Relaxed structures: amorphous SiO2/HfO2 with an oxide layer of 50% Ac and 50% Be

Each slab has the added oxide between SiO2 below and HfO2 above. Learned potentials melted, quenched and relaxed it. DFT then relaxed only its middle, for up to 12 steps.

A slab (Ac4Be4Hf24O106Si24), relaxed in r2SCAN:
162
Lattice="10.5 0 0 0 10.5 0 0 0 29" pbc="T T F"
O 0.8 4.905 5.391
O 2.121 7.28 5.375
O 0.813 2.128 5.737
O 10.127 7.461 5.746
O 3.674 9.359 5.68
O 4.831 1.484 5.785
O 3.021 3.514 5.852
Si 0.868 6.426 5.959
O 6.137 9.443 6.016
Si 1.425 3.586 6.14
O 0.05 10.174 6.149
Si 3.241 7.932 6.347
Si 4.831 10.38 6.259
Si 4.372 2.923 6.54
O 5.405 4.219 6.525
O 4.287 6.705 6.532
Si 9.913 8.779 6.7
O 6.742 6.724 6.768
Si 0.687 0.964 6.886
O 8.355 8.876 6.93
Si 6.857 8.357 7.012
Si 5.452 5.758 7.138
O 2.126 0.716 7.629
O 1.055 6.288 7.578
O 1.073 3.748 7.715
O 2.691 8.242 7.865
O 4.603 10.493 7.851
O 10.264 1.556 8.11
O 4.023 2.496 8.084
O 0.096 8.623 8.162
Si 3.498 0.993 8.481
Si 1.317 7.613 8.467
O 6.269 8.581 8.498
O 5.309 5.519 8.745
Si 0.381 2.865 8.869
O 9.476 3.642 9.165
O 7.841 5.398 9.959
Si 6.252 5.709 10.022
O 3.34 0.74 10.056
O 1.311 7.403 10.071
Si 6.435 8.732 10.087
O 1.189 2.687 10.263
O 7.929 9.219 10.405
Si 8.771 4.16 10.494
O 6.079 7.198 10.666
O 5.375 9.753 10.734
O 5.583 4.613 11.032
O 7.696 3.069 11.148
Si 4.425 0.461 11.233
O 5.292 1.851 11.323
O 10.324 9.155 11.529
Si 6.131 3.185 11.626
O 10.026 4.187 11.557
Si 0.971 7.965 11.591
Si 0.931 3.283 11.79
Si 8.721 9.353 11.848
O 2.434 8.448 12.144
O 2.188 4.196 12.25
O 0.341 6.872 12.585
O 3.743 0.085 12.66
O 8.277 0.145 12.703
O 8.05 8.087 12.694
O 8.163 5.356 12.897
O 0.539 2.332 13.026
O 6.076 3.473 13.202
Ac 5.899 6.23 13.27
O 5.01 8.488 13.348
Si 3.481 9.015 13.257
Ac 8.833 3.23 13.763
Si 2.826 4.372 13.771
Hf 9.271 6.739 13.819
O 3.759 5.637 13.864
Be 5.099 2.564 14.033
O 3.634 2.962 14.142
Ac 7.014 9.577 14.521
O 6.053 1.532 14.7
O 2.854 8.741 14.739
O 9.389 8.715 14.801
O 1.673 4.398 14.921
O 9.809 5.234 15.014
O 7.452 6.742 15.212
Ac 1.75 2.041 15.695
O 7.566 3.466 15.905
Be 2.613 9.768 15.944
O 0.966 10.13 15.95
O 3.59 0.484 16.032
Si 6.856 2.015 16.031
O 0.835 7.491 15.952
Si 10.459 8.863 15.978
Be 2.464 7.647 16.091
O 8.033 0.852 16.154
Hf 0.674 5.348 16.513
O 2.707 6.277 16.819
Hf 7.475 5.731 16.955
O 10.495 3.486 17.115
O 5.672 6.85 17.18
O 2.899 8.82 17.233
O 5.821 1.815 17.253
O 2.977 3.712 17.357
O 9.567 8.914 17.399
O 9.453 6.051 17.484
O 6.016 4.419 17.609
O 6.229 9.639 17.598
Hf 4.247 5.395 17.793
Hf 4.399 0.219 17.852
Hf 8.262 0.037 18.069
O 2.216 1.024 18.263
O 10.098 0.971 18.455
Be 0.942 0.225 18.646
O 7.605 6.799 18.812
Hf 9.64 2.945 18.923
Hf 5.964 8.006 18.894
O 7.774 1.661 19.02
Hf 6.164 2.946 19.018
O 0.902 6.78 18.984
Hf 9.533 7.541 18.985
Hf 2.494 7.952 19.041
Hf 2.75 2.779 19.089
O 4.202 6.808 19.23
O 4.51 1.635 19.274
O 7.992 4.077 19.432
O 4.323 9.353 19.449
O 4.354 4.148 19.52
O 7.983 9.188 19.518
O 1.004 9.412 19.466
O 0.925 3.701 19.55
O 2.651 2.858 21.14
O 6.148 2.86 21.142
O 9.65 2.854 21.144
O 2.65 8.106 21.156
O 6.148 8.107 21.156
O 9.649 8.104 21.155
O 2.651 0.132 21.343
O 6.153 0.132 21.346
O 9.651 0.127 21.348
O 2.65 5.384 21.341
O 6.155 5.384 21.346
O 9.652 5.382 21.342
Hf 0.901 4.27 21.626
Hf 4.401 4.272 21.626
Hf 7.903 4.27 21.629
Hf 0.902 9.518 21.64
Hf 4.401 9.52 21.64
Hf 7.899 9.518 21.642
Hf 2.652 1.609 22.725
Hf 6.151 1.608 22.727
Hf 9.652 1.604 22.728
Hf 2.651 6.851 22.735
Hf 6.153 6.853 22.737
Hf 9.652 6.85 22.735
O 0.904 2.899 23.097
O 4.397 2.9 23.097
O 7.897 2.897 23.099
O 0.901 8.146 23.111
O 4.4 8.146 23.111
O 7.896 8.144 23.113
O 0.901 0.46 23.158
O 4.401 0.461 23.156
O 7.901 0.459 23.161
O 0.9 5.704 23.157
O 4.401 5.705 23.155
O 7.906 5.704 23.16

A slab (Ac4Be4Hf24O106Si24), relaxed in r2SCAN:
162
Lattice="10.5 0 0 0 10.5 0 0 0 29" pbc="T T F"
O 8.537 1.519 5.364
O 7.627 9.33 5.4
O 7.318 6.586 5.466
O 8.149 4.062 5.639
O 9.685 7.836 5.596
O 0.241 3.421 5.707
O 1.026 5.926 5.87
Si 9.214 2.897 6.023
O 5.529 4.662 6.011
Si 8.112 7.9 6.03
Si 7.677 0.293 6.095
Si 7.079 5.138 6.2
O 2.837 4.144 6.258
Si 0.442 7.311 6.449
O 6.146 0.677 6.528
Si 1.261 4.443 6.508
O 1.574 8.473 6.715
Si 4.309 4.074 6.936
O 4.557 2.524 7.249
O 8.451 0.153 7.512
O 9.367 2.627 7.621
O 7.882 7.853 7.651
Si 5.653 1.527 7.847
O 7.405 5.312 7.792
O 10.353 6.924 7.899
O 3.285 7.091 8.012
O 0.984 4.418 8.127
Si 2.449 8.462 8.098
Si 8.473 1.536 8.381
O 4.376 4.827 8.371
O 3.362 9.729 8.446
O 7.002 2.208 8.451
Si 7.291 6.694 8.64
O 5.745 7.101 8.789
Si 4.351 6.326 8.947
O 5.376 0.464 8.98
Si 0.224 7.408 9.397
O 1.456 8.418 9.355
Si 4.032 0.034 9.695
Si 0.846 4.461 9.707
O 9.042 1.084 9.831
O 0.682 6.062 10.178
O 7.759 6.721 10.172
O 3.355 1.413 10.295
O 2.271 4.055 10.273
O 9.689 8.182 10.306
O 10.148 3.671 10.414
O 3.934 6.059 10.528
O 7.712 9.519 10.902
O 4.431 9.649 11.005
Si 8.266 7.993 11.054
Si 8.73 0.27 11.201
O 5.692 2.104 11.233
Si 3.061 4.94 11.399
Si 4.166 2.154 11.547
Be 7.077 2.511 11.508
O 7.751 3.852 11.497
Si 9.308 4.048 11.795
O 2.113 9.759 11.907
Be 0.699 6.342 11.978
O 10.032 10.252 12.027
O 3.799 3.642 12.123
O 7.99 1.332 12.179
O 9.842 5.506 12.245
O 2.036 5.618 12.417
Si 3.624 9.977 12.379
O 8.058 7.66 12.605
O 0.494 7.766 12.598
Si 0.743 9.33 12.642
O 3.788 1.089 12.813
O 9.642 3.144 13.143
Be 8.5 2.145 13.456
O 4.146 9.108 13.62
O 4.369 6.439 14.071
Si 7.788 7.41 14.172
O 1.038 9.8 14.19
Si 4.77 7.916 14.521
O 7.715 5.877 14.57
O 6.41 8.252 14.566
O 7.574 2.027 14.654
Ac 10.268 5.277 14.677
O 8.983 8.127 15.066
Ac 2.966 2.161 15.234
O 1.804 4.235 15.215
O 4.348 4.007 15.508
Hf 3.116 5.674 15.547
O 1.405 7.071 15.483
Hf 0.354 8.758 15.679
Ac 7.345 0.007 15.818
Ac 6.736 4.014 15.828
O 9.801 0.147 16.052
O 4.244 7.929 16.062
O 4.63 0.647 16.154
O 9.173 3.951 16.368
O 6.575 1.928 17.617
O 3.399 5.805 17.557
O 0.983 9.326 17.586
O 1.069 2.204 17.711
O 6.223 5.97 17.658
O 0.662 5.471 17.858
Hf 4.763 7.345 17.925
O 5.813 9.234 17.904
Hf 10.206 0.498 17.952
Hf 4.868 0.69 18.081
Hf 10.1 3.811 18.083
O 8.439 10.074 18.242
O 3.974 2.526 18.278
O 9.173 2.002 18.796
Be 4.457 3.744 19.111
O 8.345 4.276 19.069
O 3.187 0.278 19.155
O 8.353 7.469 19.244
O 3.221 7.696 19.18
Hf 1.98 5.831 19.257
Hf 2.208 2.305 19.423
Hf 7.341 2.396 19.382
Hf 7.251 5.901 19.386
Hf 1.867 9.146 19.435
Hf 7.214 9.092 19.4
O 0.703 0.418 19.849
O 6.181 0.572 19.842
O 5.861 3.927 19.775
O 3.159 4.183 19.752
O 5.821 7.444 19.849
O 0.715 3.836 19.899
O 0.8 7.472 19.93
O 1.888 2.222 21.527
O 7.135 2.227 21.506
O 1.886 5.727 21.529
O 7.133 5.731 21.508
O 1.887 9.229 21.528
O 7.133 9.238 21.504
O 4.606 2.229 21.71
O 9.86 2.224 21.714
O 4.604 5.731 21.706
O 9.861 5.728 21.717
O 4.604 9.23 21.708
O 9.86 9.226 21.712
Hf 0.478 0.475 22.009
Hf 5.723 0.48 21.989
Hf 0.475 3.975 22.011
Hf 5.722 3.98 21.989
Hf 0.476 7.478 22.011
Hf 5.721 7.482 21.987
Hf 3.142 2.226 23.108
Hf 8.383 2.225 23.095
Hf 3.142 5.728 23.109
Hf 8.383 5.728 23.096
Hf 3.142 9.228 23.109
Hf 8.384 9.229 23.093
O 1.847 0.48 23.486
O 4.291 0.477 23.526
O 7.091 0.484 23.465
O 9.533 0.474 23.527
O 1.845 3.977 23.485
O 4.29 3.979 23.524
O 7.09 3.982 23.463
O 9.529 3.975 23.527
O 1.847 7.479 23.486
O 4.291 7.478 23.525
O 7.091 7.487 23.458
O 9.531 7.478 23.529

A slab (Ac4Be4Hf24O106Si24), relaxed in r2SCAN:
162
Lattice="10.5 0 0 0 10.5 0 0 0 28" pbc="T T F"
O 0.289 7.352 5.044
O 8.168 8.371 5.043
O 7.539 0.433 5.202
O 2.95 8.216 5.249
O 5.524 9.154 5.174
O 8.546 5.795 5.252
O 7.878 3.098 5.578
Si 9.219 7.242 5.577
Si 7.068 9.426 5.644
O 3.415 0.221 5.904
O 10.325 4.081 5.949
Si 4.06 9.236 5.903
O 9.895 1.526 5.971
Si 1.636 7.568 5.97
Si 8.265 1.59 6.079
O 1.94 2.366 6.097
Si 8.732 4.411 6.071
Si 0.412 2.685 6.514
O 2.099 6.208 6.743
Si 2.875 1.327 6.948
O 9.375 7.399 7.194
O 1.203 8.597 7.16
O 7.112 9.356 7.276
O 4.313 8.902 7.455
O 4.19 2.051 7.594
O 8.316 4.594 7.614
O 7.849 1.303 7.658
O 9.588 9.929 7.908
Si 10.303 8.498 7.958
O 1.874 0.763 8.138
O 0.317 2.795 8.143
O 5.764 4.244 8.143
O 3.12 4.274 8.168
Si 2.657 5.803 8.218
Si 8.041 10.284 8.244
Si 4.426 3.384 8.497
Si 7.192 4.682 8.724
O 3.954 6.67 8.674
O 7.131 6.259 8.945
Si 4.389 8.224 8.897
Si 0.995 1.694 9.199
O 1.571 5.95 9.42
O 10.43 7.991 9.453
O 5.824 8.303 9.633
O 7.684 10.315 9.819
O 3.371 9.02 9.871
O 7.614 3.84 10.037
O 4.527 3.149 10.053
O 1.85 2.625 10.224
O 0.17 0.774 10.317
Si 6.655 7.044 10.266
Si 9.668 7.73 10.83
O 8.11 7.452 10.914
Si 1.563 6.125 11.025
O 5.611 1.025 11.059
O 5.757 6.182 11.225
Si 7.132 0.414 11.253
Si 4.984 2.46 11.398
Si 3.032 8.877 11.437
O 0.019 6.485 11.52
O 8.042 1.759 11.637
Si 7.657 3.367 11.575
O 2.479 7.324 11.606
Si 2.088 3.148 11.725
O 2.161 4.786 11.713
O 9.914 9.071 11.655
Si 0.338 10.406 11.733
O 1.9 9.986 11.802
O 6.087 3.369 12.179
O 3.582 2.553 12.25
O 7.135 9.89 12.425
O 8.612 4.174 12.546
O 4.248 9.038 12.451
O 1.158 2.692 12.92
O 10.333 0.359 13.227
Ac 5.104 6.217 13.435
Be 7.383 8.967 13.591
O 7.085 7.428 13.742
Be 4.011 9.215 13.959
Be 9.829 9.617 14.113
Ac 9.185 6.371 14.153
Ac 9.414 2.464 14.285
O 0.264 8.45 14.348
O 3.491 7.823 14.507
O 8.38 9.498 14.731
Ac 2.893 2.399 14.815
O 4.096 10.368 14.924
O 4.125 4.512 15.088
O 0.895 5.934 15.167
O 8.124 4.39 15.349
Hf 1.785 7.727 15.388
O 0.744 3.291 15.674
O 9.087 1.111 16.596
O 6.194 8.806 16.699
O 2.82 1.107 16.818
O 6.059 6.202 16.774
O 6.125 0.837 16.865
O 2.593 6.358 16.887
Hf 7.892 9.895 16.933
Hf 4.393 10.168 16.912
Hf 0.934 4.849 16.988
Hf 4.311 5.045 16.989
O 9.499 5.93 17.027
O 2.104 8.998 16.987
Hf 7.618 4.831 17.199
O 9.861 9.072 17.244
O 2.829 3.792 17.52
O 5.704 3.717 17.575
Be 0.752 9.552 17.916
O 0.537 3.185 18.313
O 8.049 3.196 18.303
Hf 9.553 1.849 18.374
Hf 2.34 2.053 18.445
Hf 6.026 7.539 18.354
Hf 6.223 1.996 18.451
Hf 9.596 7.407 18.498
O 7.769 8.551 18.542
O 4.279 8.685 18.458
Hf 2.562 7.55 18.558
O 0.8 0.597 18.753
O 7.825 0.683 18.924
O 4.33 1.068 18.852
O 0.871 5.97 18.857
O 4.318 6.119 18.878
O 7.735 6.062 18.911
O 0.83 8.478 19.072
O 2.56 1.91 20.566
O 6.056 1.907 20.565
O 9.559 1.905 20.564
O 2.552 7.158 20.56
O 6.059 7.156 20.562
O 9.562 7.155 20.562
O 2.558 4.632 20.756
O 6.059 4.63 20.756
O 9.559 4.627 20.752
O 2.559 9.884 20.757
O 6.059 9.88 20.754
O 9.559 9.879 20.753
Hf 0.81 0.5 21.047
Hf 4.31 0.5 21.049
Hf 7.809 0.497 21.047
Hf 0.808 5.749 21.044
Hf 4.308 5.747 21.044
Hf 7.811 5.747 21.045
Hf 2.558 3.164 22.149
Hf 6.058 3.162 22.148
Hf 9.559 3.163 22.147
Hf 2.557 8.412 22.145
Hf 6.058 8.413 22.144
Hf 9.559 8.412 22.145
O 0.809 1.872 22.52
O 4.309 1.873 22.521
O 7.808 1.871 22.516
O 0.808 7.121 22.518
O 4.305 7.122 22.512
O 7.811 7.121 22.515
O 0.806 4.314 22.574
O 4.308 4.314 22.574
O 7.81 4.313 22.575
O 0.807 9.563 22.574
O 4.309 9.562 22.574
O 7.808 9.562 22.573

A slab (Ac4Be4Hf24O106Si24), relaxed in r2SCAN:
162
Lattice="10.5 0 0 0 10.5 0 0 0 29" pbc="T T F"
O 8.62 4.161 5.45
O 5.714 4.137 5.642
O 0.747 5.16 5.608
O 2.702 7.331 5.735
O 5.277 7.773 5.922
O 3.892 2.138 6.07
Si 7.195 4.681 6.12
O 7.341 6.293 6.059
O 3.81 9.864 6.247
Si 10.064 4.243 6.269
Si 2.022 5.938 6.325
O 3.202 4.806 6.358
Si 4.367 3.67 6.492
Si 3.845 8.242 6.489
O 0.061 2.708 6.619
O 7.486 8.92 6.708
Si 6.628 7.547 6.776
O 9.301 0.423 6.888
Si 3.911 0.792 7.028
Si 8.727 9.537 7.539
O 9.757 8.275 7.621
Si 9.943 1.676 7.743
O 7.202 4.192 7.658
O 9.688 4.899 7.721
O 1.394 6.51 7.707
O 2.667 0.768 8.038
O 5.21 1.019 8.024
O 4.679 3.568 8.082
O 3.847 7.892 8.094
O 6.277 7.185 8.342
Si 0.535 7.675 8.428
Si 8.517 4.153 8.578
O 8.979 2.593 8.694
O 1.433 8.998 8.671
O 0.371 0.977 8.874
Si 5.148 2.332 9.01
O 8.257 10.079 8.989
Si 1.675 0.043 9.075
Si 4.896 7.31 9.2
O 6.649 1.983 9.634
O 3.999 6.164 9.892
O 0.047 7.161 9.872
Si 7.596 0.715 10.02
O 8.403 4.448 10.153
O 4.15 2.07 10.265
O 5.431 8.252 10.364
O 2.211 0.246 10.561
O 8.519 1.646 11.226
Si 9.003 3.357 11.35
O 7.207 10.262 11.306
Si 3.322 1.139 11.364
O 0.043 3.182 11.437
O 1.841 5.996 11.442
Si 3.442 6.267 11.418
Si 0.426 6.828 11.412
Be 6.445 7.982 11.449
Be 8.347 5.628 11.861
O 7.442 6.875 11.883
O 4.16 4.968 12.04
O 4.254 10.436 12.025
O 9.869 5.848 12.059
O 3.573 7.677 12.241
O 0.591 8.162 12.328
Si 8.159 0.46 12.469
O 8.143 4.082 12.508
O 2.749 1.995 12.577
Si 4.344 9.011 12.823
O 9.425 10.057 12.811
O 5.905 8.548 12.856
Ac 1.071 4.049 13.476
Si 4.758 4.605 13.505
Si 10.174 8.769 13.525
O 7.514 1.027 13.801
O 5.21 3.094 13.8
O 6.053 5.507 13.789
Hf 7.099 7.274 13.975
O 9.082 7.734 14.083
O 3.877 9.415 14.325
O 3.47 4.927 14.442
Ac 3.759 1.39 14.766
O 0.549 9.359 14.755
O 9.804 3.402 15.037
Ac 7.428 3.611 15.027
O 1.857 2.566 15.309
O 1.079 5.954 15.267
O 6.917 8.893 15.266
O 4.685 7.267 15.63
Hf 7.6 0.189 15.773
O 7.31 6.403 15.795
Be 3.944 8.699 15.772
Hf 2.908 6.184 15.876
O 6.085 1.421 16.208
O 2.457 8.274 16.233
O 9.258 0.993 16.262
Si 1.15 9.273 16.281
Hf 0.337 2.266 16.492
O 1.602 0.248 16.783
Ac 9.614 6.108 16.825
Hf 6.224 7.76 16.909
O 4.668 9.381 17.097
O 0.153 8.575 17.35
O 0.239 4.049 17.427
O 7.727 4.197 17.377
O 3.487 5.199 17.449
O 7.18 9.865 17.66
Hf 5.607 0.78 18.129
O 7.743 7.323 18.291
O 3.685 0.852 18.443
Be 2.066 0.74 18.469
O 1.058 1.969 18.595
O 5.098 7.391 18.675
O 0.074 6.426 19.02
O 6.684 2.049 19.057
Hf 3.864 9.04 19.081
Hf 7.338 3.86 19.229
Hf 3.899 5.771 19.247
Hf 0.609 3.793 19.327
O 2.607 7.446 19.292
Hf 0.611 8.209 19.365
Hf 7.593 8.864 19.412
O 2.03 9.906 19.592
O 5.667 4.849 19.794
O 9.375 9.474 19.813
O 5.703 9.853 19.781
O 9.209 4.27 19.864
O 2.291 4.687 19.884
O 0.483 3.314 21.489
O 3.981 3.319 21.487
O 7.49 3.313 21.489
O 0.486 8.563 21.497
O 3.985 8.567 21.495
O 7.494 8.562 21.498
O 0.482 0.591 21.692
O 3.983 0.593 21.686
O 7.486 0.589 21.691
O 0.484 5.841 21.69
O 3.986 5.845 21.682
O 7.487 5.842 21.687
Hf 2.235 4.731 21.971
Hf 5.735 4.732 21.97
Hf 9.236 4.729 21.975
Hf 2.232 9.979 21.979
Hf 5.734 9.98 21.979
Hf 9.236 9.977 21.983
Hf 0.483 2.068 23.077
Hf 3.982 2.069 23.071
Hf 7.484 2.066 23.075
Hf 0.486 7.314 23.081
Hf 3.987 7.315 23.077
Hf 7.488 7.313 23.08
O 2.232 3.363 23.445
O 5.732 3.362 23.441
O 2.234 0.923 23.502
O 5.732 0.922 23.499
O 9.232 0.92 23.505
O 9.233 3.362 23.451
O 2.239 6.168 23.499
O 5.736 6.169 23.498
O 9.235 6.167 23.503
O 2.234 8.611 23.453
O 5.737 8.611 23.451
O 9.239 8.609 23.46

A slab (Ac4Be4Hf24O106Si24), relaxed in r2SCAN:
162
Lattice="10.5 0 0 0 10.5 0 0 0 28" pbc="T T F"
O 3.919 6.022 5.047
O 6.755 5.609 5.057
O 9.316 6.219 5.065
O 10.026 8.776 5.064
O 8.464 3.611 5.232
O 1.366 6.71 5.23
O 8.96 0.891 5.446
Si 8.218 5.173 5.631
Si 10.4 7.28 5.631
O 2.693 2.35 5.744
Si 5.292 5.45 5.731
O 5.055 3.831 5.798
O 0.951 0.298 5.911
Si 9.948 10.167 5.914
Si 2.692 6.386 6.082
Si 8.991 2.382 6.151
O 4.995 1.237 6.439
Si 4.161 2.634 6.416
O 0.071 2.704 6.423
Si 1.38 1.749 6.51
O 3.12 7.67 6.976
O 5.299 9.043 7.05
O 5.401 6.365 7.098
O 2.547 5.173 7.175
O 8.339 5.241 7.25
O 10.437 7.407 7.262
O 9.418 9.768 7.412
O 8.08 2.36 7.505
Si 5.199 0.071 7.565
Si 4.609 7.704 7.633
O 3.86 3.095 7.938
O 1.715 1.569 8.073
O 6.625 0.3 8.272
Si 9.597 8.398 8.262
O 3.906 0.121 8.543
Si 3.162 4.442 8.502
O 8.208 7.57 8.531
Si 7.304 1.691 8.705
Si 8.342 5.941 8.69
O 6.116 2.688 9.136
Si 2.866 1.165 9.219
O 1.676 4.026 9.17
O 9.855 5.599 9.213
O 4.672 7.812 9.257
O 7.294 5.261 9.681
O 10.243 8.694 9.696
O 3.768 5.252 9.758
O 8.302 1.438 9.894
Si 0.482 4.788 10.049
O 3.734 2.204 10.247
O 2.274 0.177 10.365
Si 5.289 2.726 10.515
O 1.414 5.958 10.782
Si 4.925 7.673 10.832
O 0.042 1.17 11.013
O 10.35 3.886 11.17
O 5.483 4.177 11.185
Si 6.73 5.261 11.213
Si 2.892 5.503 11.184
Si 8.975 1.016 11.262
O 6.159 6.803 11.306
Si 9.793 8.665 11.265
Si 1.221 0.274 11.563
O 5.904 1.673 11.571
O 8.745 9.921 11.552
O 3.619 6.919 11.658
O 4.707 8.981 11.773
O 9.221 7.425 12.01
O 0.753 9.23 11.961
O 2.944 4.412 12.37
O 8.456 1.894 12.505
O 7.622 4.907 12.451
Be 3.627 8.187 12.613
Be 6.952 1.772 12.704
O 1.822 0.916 12.886
Ac 4.205 0.693 13.099
Ac 9.676 4.219 13.405
Be 1.282 8.714 13.607
O 2.973 8.823 13.782
O 0.822 7.268 13.853
O 6.403 1.252 14.015
Si 2.734 4.043 14.001
O 1.417 3.091 14.209
Ac 9.037 7.983 14.45
O 3.987 3.08 14.46
O 0.533 9.786 14.545
O 2.538 5.4 14.807
Hf 1.01 1.147 14.938
Be 1.657 6.638 14.959
O 9.517 2.184 15.325
O 9.337 5.812 15.282
O 2.997 0.638 15.373
Hf 7.569 1.382 15.641
O 8.339 10.002 15.762
Hf 3.113 9.104 15.944
O 6.612 3.156 16.22
O 1.813 7.608 16.225
Hf 4.613 2.507 16.36
O 4.716 8.243 16.52
O 5.786 0.791 16.712
O 0.421 4.331 16.924
O 0.602 0.896 16.984
O 9.838 7.95 17.123
O 4.54 4.299 17.155
O 7.392 6.135 17.23
Hf 9.339 5.814 17.261
Hf 9.916 2.747 17.428
Hf 9.227 9.859 17.617
O 8.329 1.33 17.659
O 3.142 2.064 17.779
Hf 6.467 4.514 17.936
O 2.638 9.55 17.867
O 8.52 4.026 18.016
Hf 1.178 7.884 18.233
Ac 2.456 4.518 18.472
O 2.91 6.91 18.49
Hf 4.679 7.8 18.484
Hf 6.515 0.683 18.613
Hf 1.893 0.816 18.648
O 7.761 9.571 18.727
O 0.31 6.19 18.882
O 0.653 2.478 19.02
O 5.901 2.607 18.964
O 5.486 6.07 19.021
O 0.364 9.684 18.983
O 5.224 9.678 19.062
O 4.006 0.861 20.662
O 9.257 0.866 20.66
O 4.01 4.362 20.662
O 9.26 4.367 20.661
O 4.012 7.867 20.665
O 9.264 7.86 20.663
O 1.281 0.861 20.855
O 6.531 0.863 20.859
O 1.285 4.362 20.858
O 6.535 4.363 20.856
O 1.29 7.861 20.856
O 6.537 7.86 20.858
Hf 0.168 2.612 21.143
Hf 5.417 2.613 21.146
Hf 0.17 6.113 21.146
Hf 5.421 6.111 21.146
Hf 0.17 9.61 21.142
Hf 5.418 9.611 21.147
Hf 2.753 0.86 22.244
Hf 8.002 0.862 22.244
Hf 2.753 4.359 22.246
Hf 8.005 4.362 22.245
Hf 2.756 7.861 22.247
Hf 8.007 7.861 22.246
O 4.044 2.611 22.614
O 9.294 2.614 22.612
O 4.047 6.109 22.615
O 9.298 6.112 22.618
O 4.047 9.613 22.62
O 9.296 9.614 22.61
O 1.604 2.609 22.672
O 6.854 2.614 22.673
O 1.606 6.112 22.676
O 6.857 6.111 22.675
O 1.605 9.61 22.671
O 6.856 9.61 22.673

A slab (Ac4Be4Hf24O106Si24), relaxed in r2SCAN:
162
Lattice="10.5 0 0 0 10.5 0 0 0 29" pbc="T T F"
O 10.09 9.16 5.409
O 9.346 1.275 5.493
O 10.116 6.56 5.479
O 9.196 4.045 5.625
O 2.081 8.043 5.718
Si 0.441 7.893 5.99
O 7.469 5.895 6.159
Si 9.2 10.285 6.185
Si 9.087 5.543 6.27
O 4.703 9.292 6.309
O 7.614 9.796 6.281
Si 9.341 2.633 6.414
O 5.853 1.203 6.475
O 4.55 5.86 6.466
Si 3.198 8.731 6.791
Si 6.062 10.117 6.82
O 5.995 3.833 6.936
Si 6.083 5.442 6.932
O 0.166 2.857 7.316
Si 6.465 2.39 7.418
O 8.076 2.392 7.394
O 2.293 9.936 7.385
O 0.282 7.858 7.632
O 10.027 10.475 7.59
O 1.754 5.787 7.733
Si 3.392 6.002 7.667
O 9.614 5.577 7.847
O 3.493 7.612 7.943
Si 1.002 10.329 8.285
O 6.267 6.156 8.375
Si 0.398 6.431 8.442
O 6.15 9.936 8.437
O 3.85 4.76 8.637
O 1.461 1.271 8.866
O 6.029 2.026 8.936
Si 0.568 2.601 8.858
O 1.464 3.786 9.531
Si 6.204 0.558 9.626
O 0.617 9.479 9.594
O 9.842 2.216 9.812
Si 3.053 4.044 9.915
Si 6.26 6.456 9.957
O 0.584 6.827 10.001
O 7.707 0.602 10.256
O 7.458 7.501 10.323
O 4.951 0.335 10.585
O 3.706 2.792 10.631
O 6.511 5.073 10.736
O 4.891 6.943 10.723
Si 0.598 8.375 10.716
Si 8.729 1.71 10.881
O 2.89 5.322 10.97
O 8.006 3.142 11.111
Be 4.181 1.468 11.234
O 9.726 8.214 11.589
O 1.839 8.69 11.647
Si 7.627 4.524 11.749
O 8.829 5.712 11.677
Si 8.377 7.329 11.651
Si 4.04 6.117 11.851
O 9.253 1.228 12.31
Ac 0.818 5.364 12.622
O 4.018 0.86 12.806
O 4.73 4.953 12.751
Hf 3.446 9.272 12.753
O 3.315 7.074 12.926
O 7.573 7.565 13.004
O 6.696 1.29 13.071
O 5.351 8.928 13.096
O 7.318 4.372 13.307
Be 8.187 1.395 13.386
O 2.387 3.804 13.386
Si 5.305 1.275 13.805
Si 3.891 4.021 13.795
Si 6.533 8.339 14.009
O 4.789 2.768 14.256
O 10.005 4.551 14.543
O 2.781 9.425 14.532
O 0.7 6.778 14.554
O 8.543 2.054 14.81
O 7.38 9.389 14.88
Hf 8.169 4.082 15.036
Be 10.018 6.032 15.125
O 5.861 7.286 15.086
O 5.389 0.548 15.281
O 3.847 4.791 15.281
Ac 2.845 7.205 15.63
O 8.566 6.137 15.747
Be 6.79 10.452 15.777
O 6.418 4.441 16.193
Ac 3.056 0.582 16.402
Si 4.843 4.441 16.53
Hf 9.349 1.591 16.616
O 0.786 1.79 16.706
Hf 6.956 6.725 16.693
O 7.68 0.409 17.027
O 8.746 3.442 17.108
O 4.737 5.872 17.335
O 3.82 8.849 17.261
O 4.273 3.209 17.423
O 1.271 6.402 17.544
O 7.543 8.239 17.81
O 0.833 9.558 17.823
Ac 0.836 4.037 18.354
O 7.495 5.719 18.443
O 4.342 0.616 18.521
O 9.479 1.522 18.73
Hf 7.701 3.767 18.924
Hf 1.007 7.816 18.892
Hf 7.704 0.303 19.082
O 2.16 1.902 19.1
Hf 4.261 9.085 19.13
Hf 0.737 0.48 19.247
O 6.628 2.026 19.161
Hf 4.271 2.41 19.334
Hf 4.309 5.869 19.361
O 2.942 7.302 19.422
O 9.765 7.098 19.472
O 5.614 7.342 19.549
Hf 7.833 7.395 19.574
O 2.905 4.316 19.706
O 9.4 4.14 19.797
O 5.725 4.261 19.759
O 2.344 9.669 19.838
O 6.193 9.707 19.814
O 9.374 9.733 19.828
O 0.749 0.536 21.422
O 4.26 0.531 21.427
O 7.76 0.535 21.424
O 0.744 5.784 21.419
O 4.259 5.781 21.421
O 7.748 5.786 21.422
O 0.749 3.26 21.613
O 4.252 3.255 21.611
O 7.75 3.259 21.615
O 0.754 8.51 21.609
O 4.257 8.508 21.614
O 7.755 8.509 21.619
Hf 2.501 4.374 21.9
Hf 6.001 4.378 21.905
Hf 9.498 4.378 21.903
Hf 2.505 9.626 21.906
Hf 6.008 9.626 21.908
Hf 9.505 9.63 21.906
Hf 0.75 1.793 23.004
Hf 4.253 1.793 23.006
Hf 7.752 1.793 23.006
Hf 0.751 7.044 22.999
Hf 4.254 7.04 23.003
Hf 7.754 7.041 23.007
O 2.502 0.501 23.373
O 6.009 0.502 23.377
O 9.505 0.502 23.38
O 2.501 2.942 23.431
O 5.998 2.944 23.434
O 9.5 2.945 23.433
O 2.501 5.751 23.365
O 6.003 5.751 23.379
O 9.499 5.752 23.375
O 2.502 8.191 23.431
O 6.002 8.193 23.436
O 9.508 8.194 23.433
